Relaxed surfaces of CrAuTe4 (P21/c)

Miller indices refer to the conventional cell with roughly a = 6.8 Å, b = 6.8 Å, c = 6.8 Å, beta = 90.3°. A slab's termination, or an adsorbate's site, needn't be the most stable one. Unless it was free, the lattice is the bulk crystal's, which may come from another functional.

A (100) slab (16 Au, 16 Cr and 64 Te atoms), relaxed in RPBE with the first 40 atoms held:
96
Lattice="9.6503 0 0 -0.2599 19.4169 0 0 0 26.4087" pbc="T T F"
Te 3.777 2.49 10.899
Te 7.27 3.814 10.899
Te 8.544 7.33 10.861
Te 2.393 8.716 10.861
Te 3.648 12.198 10.899
Te 7.14 13.523 10.899
Te 8.414 17.039 10.861
Te 2.263 18.425 10.861
Cr 0.108 0.071 11.558
Cr 4.917 0.071 11.569
Cr 0.045 4.944 11.586
Cr 4.854 4.944 11.597
Cr -0.022 9.78 11.558
Cr 4.787 9.78 11.569
Cr -0.085 14.653 11.586
Cr 4.724 14.653 11.597
Te 7.342 1.201 12.256
Te 1.184 2.525 12.257
Te 2.439 6.007 12.295
Te 5.938 7.393 12.294
Te 7.212 10.909 12.256
Te 1.054 12.234 12.257
Te 2.309 15.716 12.295
Te 5.808 17.102 12.294
Te 3.872 0.044 14.119
Te 4.874 3.863 14.147
Te 8.645 4.908 14.138
Te -0.034 8.735 14.114
Te 3.742 9.752 14.119
Te 4.744 13.572 14.147
Te 8.515 14.616 14.138
Te -0.164 18.444 14.114
Au 2.531 2.548 15.065
Au 7.357 2.548 15.065
Au 2.466 7.402 15.065
Au 7.292 7.402 15.065
Au 2.401 12.256 15.065
Au 7.227 12.256 15.065
Au 2.336 17.111 15.065
Au 7.162 17.111 15.065
Te 8.543 4.642 7.105
Te 9.303 8.608 7.076
Te 8.413 14.35 7.105
Te 9.173 18.316 7.076
Te 4.744 3.714 7.212
Te 3.525 9.646 7.171
Te 4.614 13.423 7.212
Te 3.395 19.355 7.171
Au 2.469 2.309 8.15
Au 7.318 7 8.142
Au 1.993 7.501 8.144
Au 2.339 12.018 8.15
Au 7.188 16.709 8.142
Au 1.863 17.209 8.144
Au 7.112 2.489 8.168
Au 6.982 12.197 8.168
Te 5.882 0.051 8.893
Te 9.63 1.099 8.86
Te 1.076 4.898 8.881
Te 4.843 5.94 8.931
Te 5.752 9.76 8.893
Te 9.5 10.808 8.86
Te 0.946 14.607 8.881
Te 4.713 15.648 8.931
Te 6.068 0.184 15.939
Te 0.194 1.22 15.944
Te 5.938 9.893 15.939
Te 0.064 10.928 15.944
Te 1.186 5.038 15.957
Te 4.96 6.074 15.95
Te 1.056 14.746 15.957
Te 4.83 15.782 15.95
Te 8.516 7.416 18.149
Te 2.453 8.646 18.131
Te 8.386 17.124 18.149
Te 2.323 18.354 18.131
Te 3.783 2.56 18.201
Te 7.345 3.806 18.157
Te 3.653 12.269 18.201
Te 7.215 13.515 18.157
Cr 5.089 0.096 18.579
Cr 0.127 0.212 18.569
Cr 0.167 4.981 18.569
Cr 4.9 5.095 18.559
Cr 4.959 9.804 18.579
Cr -0.003 9.921 18.569
Cr 0.037 14.689 18.569
Cr 4.77 14.804 18.559
Te 7.399 1.256 19.538
Te 1.258 2.578 19.526
Te 2.497 6.136 19.534
Te 7.27 10.964 19.538
Te 1.128 12.286 19.526
Te 2.367 15.845 19.534
Te 6.024 7.408 19.55
Te 5.894 17.117 19.55

A (100) slab with H added as an adsorbate (16 Au, 16 Cr, 1 H and 64 Te atoms, net moment 0.7 μB), relaxed in RPBE with the first 48 atoms held:
97
Lattice="9.6503 0 0 -0.2599 19.4169 0 0 0 26.4087" pbc="T T F"
Te 9.303 8.608 5.826
Te 9.173 18.316 5.826
Te 8.543 4.642 5.855
Te 3.525 9.646 5.921
Te 8.413 14.35 5.855
Te 3.395 19.355 5.921
Te 4.744 3.714 5.962
Te 4.614 13.423 5.962
Au 2.469 2.309 6.9
Au 7.112 2.489 6.918
Au 7.318 7 6.892
Au 1.993 7.501 6.894
Au 2.339 12.018 6.9
Au 6.982 12.197 6.918
Au 7.188 16.709 6.892
Au 1.863 17.209 6.894
Te 5.882 0.051 7.643
Te 9.63 1.099 7.61
Te 1.076 4.898 7.631
Te 5.752 9.76 7.643
Te 9.5 10.808 7.61
Te 0.946 14.607 7.631
Te 4.843 5.94 7.681
Te 4.713 15.648 7.681
Te 3.777 2.49 9.649
Te 7.27 3.814 9.649
Te 8.544 7.33 9.611
Te 2.393 8.716 9.611
Te 3.648 12.198 9.649
Te 7.14 13.523 9.649
Te 8.414 17.039 9.611
Te 2.263 18.425 9.611
Cr 0.108 0.071 10.308
Cr 4.917 0.071 10.319
Cr 0.045 4.944 10.336
Cr 4.854 4.944 10.347
Cr -0.022 9.78 10.308
Cr 4.787 9.78 10.319
Cr -0.085 14.653 10.336
Cr 4.724 14.653 10.347
Te 7.342 1.201 11.006
Te 1.184 2.525 11.007
Te 2.439 6.007 11.045
Te 5.938 7.393 11.044
Te 7.212 10.909 11.006
Te 1.054 12.234 11.007
Te 2.309 15.716 11.045
Te 5.808 17.102 11.044
Te 3.885 0.104 12.919
Te 4.918 3.873 12.945
Te 8.666 4.946 12.941
Te 0.011 8.748 12.921
Te 3.756 9.802 12.929
Te 4.786 13.575 12.945
Te 8.533 14.649 12.938
Te -0.104 18.458 12.929
Au 2.564 7.387 13.773
Au 7.291 7.513 13.822
Au 2.41 12.336 13.824
Au 7.321 12.258 13.843
Au 2.428 17.127 13.842
Au 2.572 2.627 13.909
Au 7.451 2.566 13.865
Au 7.219 17.192 13.919
Te 6.098 0.234 14.707
Te 0.245 1.241 14.745
Te 1.222 5.083 14.731
Te 5.003 6.11 14.716
Te 5.961 9.942 14.734
Te 0.115 10.952 14.735
Te 1.096 14.777 14.727
Te 4.873 15.807 14.716
Te 8.419 17.167 16.841
Te 7.389 3.849 16.908
Te 2.367 18.398 16.874
Te 3.823 2.615 17
Te 8.565 7.467 16.963
Te 2.498 8.696 16.965
Te 3.702 12.324 17.041
Te 7.253 13.563 16.956
Cr 4.944 5.145 17.34
Cr 0.077 14.745 17.343
Cr 5.133 0.147 17.355
Cr 0.184 0.209 17.415
Cr 0.214 5.02 17.353
Cr 5.003 9.853 17.4
Cr 0.042 9.971 17.388
Cr 4.808 14.863 17.35
Te 7.453 1.322 18.292
Te 1.291 2.604 18.307
Te 2.545 6.174 18.327
Te 6.07 7.448 18.349
Te 7.312 11.021 18.347
Te 1.16 12.346 18.326
Te 2.403 15.921 18.306
Te 5.962 17.175 18.306
H 0.012 19.136 18.959

A (100) slab with H added as an adsorbate (16 Au, 16 Cr, 1 H and 64 Te atoms, net moment 0.6 μB), relaxed in RPBE with the first 48 atoms held:
97
Lattice="9.6503 0 0 -0.2599 19.4169 0 0 0 26.4087" pbc="T T F"
Te 7.399 1.256 5.62
Te 1.258 2.578 5.632
Te 2.497 6.136 5.625
Te 6.024 7.408 5.609
Te 7.27 10.964 5.62
Te 1.128 12.286 5.632
Te 2.367 15.845 5.625
Te 5.894 17.117 5.609
Cr 5.089 0.096 6.58
Cr 0.127 0.212 6.59
Cr 0.167 4.981 6.59
Cr 4.9 5.095 6.6
Cr 4.959 9.804 6.58
Cr -0.003 9.921 6.59
Cr 0.037 14.689 6.59
Cr 4.77 14.804 6.6
Te 3.783 2.56 6.957
Te 7.345 3.806 7.002
Te 8.516 7.416 7.01
Te 2.453 8.646 7.028
Te 3.653 12.269 6.957
Te 7.215 13.515 7.002
Te 8.386 17.124 7.01
Te 2.323 18.354 7.028
Te 6.068 0.184 9.219
Te 0.194 1.22 9.214
Te 1.186 5.038 9.201
Te 4.96 6.074 9.208
Te 5.938 9.893 9.219
Te 0.064 10.928 9.214
Te 1.056 14.746 9.201
Te 4.83 15.782 9.208
Au 2.531 2.548 10.094
Au 7.357 2.548 10.094
Au 2.466 7.402 10.094
Au 7.292 7.402 10.094
Au 2.401 12.256 10.094
Au 7.227 12.256 10.094
Au 2.336 17.111 10.094
Au 7.162 17.111 10.094
Te 3.872 0.044 11.04
Te 4.874 3.863 11.012
Te 8.645 4.908 11.02
Te -0.034 8.735 11.045
Te 3.742 9.752 11.04
Te 4.744 13.572 11.012
Te 8.515 14.616 11.02
Te -0.164 18.444 11.045
Te 7.29 1.177 12.945
Te 1.162 2.524 12.87
Te 2.414 5.973 12.902
Te 5.882 7.365 12.87
Te 7.171 10.856 12.931
Te 1 12.173 12.95
Te 2.28 15.669 13.01
Te 5.832 17.072 13.034
Cr 0.025 4.913 13.617
Cr 4.834 4.944 13.58
Cr -0.079 9.731 13.643
Cr 4.752 9.729 13.621
Cr 0.052 0.119 13.713
Cr 4.887 0.056 13.732
Cr -0.116 14.573 13.717
Cr 4.711 14.614 13.658
Te 3.723 2.505 14.211
Te 7.238 3.802 14.203
Te 3.602 12.138 14.218
Te 8.516 7.293 14.28
Te 2.337 8.66 14.271
Te 7.106 13.43 14.283
Te 8.374 17.025 14.46
Te 2.169 18.36 14.474
Te 4.868 5.987 16.165
Te -0.014 1.193 16.31
Te 1.052 4.928 16.284
Te 5.652 9.645 16.254
Te 9.439 10.675 16.307
Te 4.748 15.541 16.324
Te 5.855 0.131 16.376
Te 0.893 14.39 16.415
Au 2.395 2.517 16.98
Au 7.14 2.526 16.96
Au 7.35 6.916 17.021
Au 1.884 7.511 17.038
Au 2.25 11.972 17.021
Au 6.949 11.957 17.013
Au 1.352 18.137 17.157
Au 7.137 16.335 17.367
Te 4.751 3.789 17.902
Te 4.609 13.261 17.946
Te 3.421 9.636 17.988
Te 3.66 0.304 18.136
Te 8.543 4.584 18.109
Te 9.213 8.554 18.167
Te 8.451 13.904 18.196
Te 8.942 17.753 18.845
H -0.158 16.417 19.723

A (100) slab (16 Au, 16 Cr and 64 Te atoms), relaxed in RPBE with the first 48 atoms held:
96
Lattice="9.6503 0 0 -0.2599 19.4169 0 0 0 26.4087" pbc="T T F"
Te 7.399 1.256 5.62
Te 1.258 2.578 5.632
Te 2.497 6.136 5.625
Te 6.024 7.408 5.609
Te 7.27 10.964 5.62
Te 1.128 12.286 5.632
Te 2.367 15.845 5.625
Te 5.894 17.117 5.609
Cr 5.089 0.096 6.58
Cr 0.127 0.212 6.59
Cr 0.167 4.981 6.59
Cr 4.9 5.095 6.6
Cr 4.959 9.804 6.58
Cr -0.003 9.921 6.59
Cr 0.037 14.689 6.59
Cr 4.77 14.804 6.6
Te 3.783 2.56 6.957
Te 7.345 3.806 7.002
Te 8.516 7.416 7.01
Te 2.453 8.646 7.028
Te 3.653 12.269 6.957
Te 7.215 13.515 7.002
Te 8.386 17.124 7.01
Te 2.323 18.354 7.028
Te 6.068 0.184 9.219
Te 0.194 1.22 9.214
Te 1.186 5.038 9.201
Te 4.96 6.074 9.208
Te 5.938 9.893 9.219
Te 0.064 10.928 9.214
Te 1.056 14.746 9.201
Te 4.83 15.782 9.208
Au 2.531 2.548 10.094
Au 7.357 2.548 10.094
Au 2.466 7.402 10.094
Au 7.292 7.402 10.094
Au 2.401 12.256 10.094
Au 7.227 12.256 10.094
Au 2.336 17.111 10.094
Au 7.162 17.111 10.094
Te 3.872 0.044 11.04
Te 4.874 3.863 11.012
Te 8.645 4.908 11.02
Te -0.034 8.735 11.045
Te 3.742 9.752 11.04
Te 4.744 13.572 11.012
Te 8.515 14.616 11.02
Te -0.164 18.444 11.045
Te 7.306 1.164 12.941
Te 2.416 5.967 12.923
Te 5.894 7.365 12.921
Te 7.177 10.869 12.94
Te 2.287 15.672 12.923
Te 5.766 17.074 12.92
Te 1.137 2.491 12.966
Te 1.006 12.196 12.967
Cr 4.831 4.922 13.626
Cr 4.703 14.63 13.625
Cr 0.057 0.049 13.664
Cr 4.895 0.039 13.66
Cr 0.023 4.904 13.654
Cr 4.765 9.745 13.66
Cr -0.069 9.753 13.663
Cr -0.106 14.613 13.654
Te 3.738 2.458 14.249
Te 3.61 12.165 14.247
Te 7.243 3.77 14.257
Te 8.51 7.296 14.303
Te 2.347 8.66 14.302
Te 7.116 13.476 14.255
Te 8.378 17.006 14.303
Te 2.215 18.374 14.294
Te 5.848 0.02 16.325
Te 9.587 1.072 16.34
Te 1.047 4.865 16.342
Te 4.826 5.913 16.266
Te 5.728 9.733 16.321
Te 9.471 10.779 16.334
Te 0.922 14.587 16.335
Te 4.689 15.62 16.264
Au 2.432 2.3 17.036
Au 7.087 2.467 17.019
Au 7.294 6.975 17.048
Au 1.961 7.483 17.049
Au 2.31 11.986 17.034
Au 6.965 12.179 17.015
Au 7.155 16.683 17.048
Au 1.801 17.213 17.029
Te 4.726 3.677 17.973
Te 3.492 9.62 18.027
Te 4.591 13.38 17.966
Te 3.34 19.343 18.02
Te 8.509 4.615 18.11
Te 9.274 8.574 18.121
Te 8.382 14.332 18.1
Te 9.123 18.288 18.13

A (100) slab with CO added as an adsorbate (16 Au, 1 C, 16 Cr, 1 O and 64 Te atoms, net moment 1.4 μB), relaxed in RPBE with the first 48 atoms held:
98
Lattice="9.6503 0 0 -0.2599 19.4169 0 0 0 26.4087" pbc="T T F"
Te 9.303 8.608 5.826
Te 9.173 18.316 5.826
Te 8.543 4.642 5.855
Te 3.525 9.646 5.921
Te 8.413 14.35 5.855
Te 3.395 19.355 5.921
Te 4.744 3.714 5.962
Te 4.614 13.423 5.962
Au 2.469 2.309 6.9
Au 7.112 2.489 6.918
Au 7.318 7 6.892
Au 1.993 7.501 6.894
Au 2.339 12.018 6.9
Au 6.982 12.197 6.918
Au 7.188 16.709 6.892
Au 1.863 17.209 6.894
Te 5.882 0.051 7.643
Te 9.63 1.099 7.61
Te 1.076 4.898 7.631
Te 5.752 9.76 7.643
Te 9.5 10.808 7.61
Te 0.946 14.607 7.631
Te 4.843 5.94 7.681
Te 4.713 15.648 7.681
Te 3.777 2.49 9.649
Te 7.27 3.814 9.649
Te 8.544 7.33 9.611
Te 2.393 8.716 9.611
Te 3.648 12.198 9.649
Te 7.14 13.523 9.649
Te 8.414 17.039 9.611
Te 2.263 18.425 9.611
Cr 0.108 0.071 10.308
Cr 4.917 0.071 10.319
Cr 0.045 4.944 10.336
Cr 4.854 4.944 10.347
Cr -0.022 9.78 10.308
Cr 4.787 9.78 10.319
Cr -0.085 14.653 10.336
Cr 4.724 14.653 10.347
Te 7.342 1.201 11.006
Te 1.184 2.525 11.007
Te 2.439 6.007 11.045
Te 5.938 7.393 11.044
Te 7.212 10.909 11.006
Te 1.054 12.234 11.007
Te 2.309 15.716 11.045
Te 5.808 17.102 11.044
Te 3.887 0.096 12.927
Te 4.913 3.867 12.941
Te 8.664 4.932 12.933
Te 0.015 8.747 12.943
Te 3.743 9.814 12.918
Te 4.792 13.582 12.937
Te 8.54 14.636 12.938
Te -0.115 18.454 12.921
Au 7.449 2.549 13.835
Au 2.54 2.629 13.827
Au 2.555 7.392 13.79
Au 7.306 7.488 13.835
Au 2.439 17.096 13.765
Au 7.166 17.233 13.813
Au 2.426 12.313 13.887
Au 7.322 12.268 13.863
Te 6.09 0.242 14.734
Te 0.246 1.243 14.734
Te 1.221 5.065 14.728
Te 5.006 6.101 14.717
Te 5.964 9.942 14.7
Te 1.109 14.776 14.71
Te 4.883 15.827 14.707
Te 0.101 10.926 14.83
Te 8.568 7.486 16.837
Te 2.476 8.709 16.854
Te 7.255 13.602 16.888
Te 3.837 2.621 17.035
Te 7.39 3.863 16.953
Te 3.739 12.33 16.982
Te 8.44 17.196 16.962
Te 2.37 18.414 16.954
Cr 0.217 5.038 17.347
Cr 4.95 5.154 17.35
Cr 5.006 9.858 17.344
Cr 0.091 14.755 17.314
Cr 4.821 14.871 17.316
Cr 5.136 0.154 17.4
Cr 0.175 0.275 17.385
Cr 0.088 9.904 17.42
Te 7.371 11.022 18.224
Te 1.16 12.306 18.215
Te 7.446 1.32 18.35
Te 1.297 2.643 18.327
Te 2.551 6.186 18.292
Te 6.083 7.472 18.296
Te 2.424 15.889 18.315
Te 5.943 17.167 18.342
C 0.225 9.265 19.237
O 0.327 8.89 20.329

A (100) slab (16 Au, 16 Cr and 64 Te atoms), relaxed in RPBE with the first 48 atoms held:
96
Lattice="9.6503 0 0 -0.2599 19.4169 0 0 0 26.4087" pbc="T T F"
Te 9.303 8.608 5.826
Te 9.173 18.316 5.826
Te 8.543 4.642 5.855
Te 3.525 9.646 5.921
Te 8.413 14.35 5.855
Te 3.395 19.355 5.921
Te 4.744 3.714 5.962
Te 4.614 13.423 5.962
Au 2.469 2.309 6.9
Au 7.112 2.489 6.918
Au 7.318 7 6.892
Au 1.993 7.501 6.894
Au 2.339 12.018 6.9
Au 6.982 12.197 6.918
Au 7.188 16.709 6.892
Au 1.863 17.209 6.894
Te 5.882 0.051 7.643
Te 9.63 1.099 7.61
Te 1.076 4.898 7.631
Te 5.752 9.76 7.643
Te 9.5 10.808 7.61
Te 0.946 14.607 7.631
Te 4.843 5.94 7.681
Te 4.713 15.648 7.681
Te 3.777 2.49 9.649
Te 7.27 3.814 9.649
Te 8.544 7.33 9.611
Te 2.393 8.716 9.611
Te 3.648 12.198 9.649
Te 7.14 13.523 9.649
Te 8.414 17.039 9.611
Te 2.263 18.425 9.611
Cr 0.108 0.071 10.308
Cr 4.917 0.071 10.319
Cr 0.045 4.944 10.336
Cr 4.854 4.944 10.347
Cr -0.022 9.78 10.308
Cr 4.787 9.78 10.319
Cr -0.085 14.653 10.336
Cr 4.724 14.653 10.347
Te 7.342 1.201 11.006
Te 1.184 2.525 11.007
Te 2.439 6.007 11.045
Te 5.938 7.393 11.044
Te 7.212 10.909 11.006
Te 1.054 12.234 11.007
Te 2.309 15.716 11.045
Te 5.808 17.102 11.044
Te 3.889 0.092 12.932
Te 8.666 4.948 12.948
Te 0.014 8.749 12.924
Te 3.759 9.799 12.932
Te 8.537 14.656 12.948
Te -0.115 18.458 12.925
Te 4.918 3.872 12.954
Te 4.791 13.581 12.956
Au 2.544 2.643 13.833
Au 7.451 2.554 13.839
Au 2.572 7.381 13.777
Au 7.297 7.509 13.821
Au 7.329 12.258 13.836
Au 2.416 12.352 13.829
Au 2.445 17.089 13.777
Au 7.17 17.219 13.824
Te 6.099 0.235 14.733
Te 0.25 1.255 14.731
Te 1.223 5.082 14.743
Te 5.013 6.107 14.731
Te 5.971 9.944 14.731
Te 0.124 10.963 14.731
Te 1.095 14.792 14.743
Te 4.888 15.816 14.732
Te 3.853 2.629 17.048
Te 7.406 3.873 16.969
Te 8.58 7.484 16.971
Te 2.517 8.714 16.961
Te 3.723 12.338 17.045
Te 7.277 13.581 16.971
Te 8.454 17.193 16.972
Te 2.388 18.425 16.963
Cr 5.151 0.163 17.401
Cr 0.193 0.281 17.386
Cr 0.227 5.049 17.382
Cr 4.962 5.165 17.368
Cr 5.019 9.871 17.4
Cr 0.062 9.986 17.386
Cr 0.099 14.756 17.382
Cr 4.834 14.873 17.37
Te 7.461 1.328 18.347
Te 1.315 2.644 18.341
Te 2.56 6.202 18.34
Te 7.33 11.034 18.347
Te 1.186 12.35 18.338
Te 2.43 15.911 18.341
Te 6.086 7.474 18.36
Te 5.959 17.183 18.36
